Relaxed crystal structures

FeZn2 (P4/mmm), relaxed in PBE:
{"group": "P4/mmm", "cell": {"a": 4.277, "c": 2.609}, "sites": [["Fe", "1a", 0, 0, 0], ["Zn", "2e", 0, 0.5, 0.5]]}

Mg2Co (I4/mcm), relaxed in PBE:
{"group": "I4/mcm", "cell": {"a": 6.403, "c": 5.073}, "sites": [["Mg", "8h", 0.1733, 0.6733, 0], ["Co", "4a", 0, 0, 0.25]]}

CoPd2 (I4/mcm), relaxed in PBE:
{"group": "I4/mcm", "cell": {"a": 6.066, "c": 4.705}, "sites": [["Pd", "8h", 0.1556, 0.6556, 0], ["Co", "4a", 0, 0, 0.25]]}

NiPd2 (I4/mcm), relaxed in PBE:
{"group": "I4/mcm", "cell": {"a": 6.013, "c": 4.755}, "sites": [["Pd", "8h", 0.1563, 0.6563, 0], ["Ni", "4a", 0, 0, 0.25]]}

CoPt2 (I4/mcm), relaxed in PBE:
{"group": "I4/mcm", "cell": {"a": 6.106, "c": 4.693}, "sites": [["Pt", "8h", 0.1545, 0.6545, 0], ["Co", "4a", 0, 0, 0.25]]}
